Relaxed crystal structures

NbCrSi (P-62m), relaxed in PBEsol:
{"group": "P-62m", "cell": {"a": 6.584, "c": 3.28}, "sites": [["Nb", "3f", 0.4045, 0, 0], ["Cr", "3g", 0.746, 0, 0.5], ["Si", "1a", 0, 0, 0], ["Si", "2d", "1/3", "2/3", 0.5]]}
